Relaxed structures: P63/mmc MoS2(0001) on F-43m AlAs(110)

10 cells of MoS2(0001) on 4 of AlAs(110), with [1-100] along [001]; the film is strained by +3.1% and +1.0% in the plane and −0.5% along its normal. The learned potential PET-MAD placed the film on the substrate, for up to three pairs of terminations. DFT then relaxed up to 6 Å on each side of the interface, with the rest of the substrate held and the rest of the film rigid, and the same atoms of each slab alone.

The strained slab of P63/mmc MoS2(0001) alone (40 Mo and 80 S atoms), relaxed in r2SCAN+rVV10:
120
Lattice="0 5.6672 0 -16.0292 0 0 0 0 34.56" pbc="T T F"
S -14.712 2.632 6.524
S -11.506 2.632 6.524
S -8.3 2.632 6.524
S -5.095 2.632 6.524
S -1.889 2.632 6.524
S -13.109 5.466 6.524
S -9.903 5.466 6.524
S -6.697 5.466 6.524
S -3.492 5.466 6.524
S -0.286 5.466 6.524
Mo -13.109 1.683 8.058
Mo -9.903 1.683 8.058
Mo -6.697 1.683 8.058
Mo -3.492 1.683 8.058
Mo -0.286 1.683 8.058
Mo -14.712 4.516 8.058
Mo -11.506 4.517 8.058
Mo -8.3 4.516 8.058
Mo -5.094 4.516 8.058
Mo -1.889 4.516 8.058
S -14.712 2.632 9.593
S -11.506 2.632 9.593
S -8.3 2.632 9.593
S -5.095 2.632 9.593
S -1.889 2.632 9.593
S -13.109 5.466 9.593
S -9.903 5.466 9.593
S -6.697 5.466 9.593
S -3.491 5.466 9.593
S -0.286 5.466 9.593
S -13.11 1.677 12.659
S -9.904 1.677 12.659
S -6.698 1.677 12.659
S -3.492 1.677 12.659
S -0.286 1.677 12.659
S -14.713 4.511 12.659
S -11.507 4.511 12.659
S -8.301 4.511 12.659
S -5.095 4.511 12.659
S -1.889 4.511 12.659
Mo -14.712 2.627 14.198
Mo -11.506 2.627 14.198
Mo -8.301 2.627 14.198
Mo -5.095 2.627 14.198
Mo -1.889 2.627 14.198
Mo -13.109 5.46 14.198
Mo -9.903 5.46 14.198
Mo -6.698 5.46 14.198
Mo -3.492 5.46 14.198
Mo -0.286 5.46 14.198
S -13.109 1.677 15.738
S -9.903 1.677 15.738
S -6.698 1.677 15.738
S -3.492 1.677 15.738
S -0.286 1.677 15.738
S -14.712 4.51 15.738
S -11.506 4.51 15.738
S -8.301 4.51 15.738
S -5.095 4.51 15.738
S -1.889 4.51 15.738
S -14.709 2.628 18.82
S -11.503 2.628 18.82
S -8.297 2.628 18.82
S -5.092 2.628 18.82
S -1.886 2.628 18.82
S -13.106 5.462 18.82
S -9.9 5.462 18.82
S -6.695 5.462 18.82
S -3.489 5.462 18.82
S -0.283 5.462 18.82
Mo -13.106 1.679 20.36
Mo -9.9 1.679 20.36
Mo -6.694 1.679 20.36
Mo -3.488 1.679 20.36
Mo -0.282 1.679 20.36
Mo -14.709 4.513 20.36
Mo -11.503 4.513 20.36
Mo -8.297 4.513 20.36
Mo -5.091 4.513 20.36
Mo -1.885 4.513 20.36
S -14.709 2.627 21.9
S -11.503 2.627 21.9
S -8.297 2.627 21.9
S -5.091 2.627 21.9
S -1.885 2.627 21.9
S -13.106 5.461 21.9
S -9.9 5.461 21.9
S -6.694 5.461 21.9
S -3.488 5.461 21.9
S -0.282 5.461 21.9
S -13.107 1.681 24.944
S -9.902 1.681 24.944
S -6.696 1.681 24.944
S -3.49 1.681 24.944
S -0.284 1.681 24.944
S -14.71 4.515 24.944
S -11.505 4.515 24.944
S -8.299 4.515 24.944
S -5.093 4.515 24.944
S -1.887 4.515 24.944
Mo -14.71 2.63 26.484
Mo -11.504 2.63 26.484
Mo -8.299 2.63 26.484
Mo -5.093 2.63 26.484
Mo -1.887 2.63 26.484
Mo -13.107 5.464 26.484
Mo -9.901 5.464 26.484
Mo -6.696 5.464 26.484
Mo -3.49 5.464 26.484
Mo -0.284 5.464 26.484
S -13.107 1.68 28.022
S -9.901 1.68 28.022
S -6.695 1.68 28.022
S -3.489 1.68 28.022
S -0.283 1.68 28.022
S -14.71 4.514 28.022
S -11.504 4.514 28.022
S -8.298 4.514 28.022
S -5.092 4.514 28.022
S -1.886 4.514 28.022
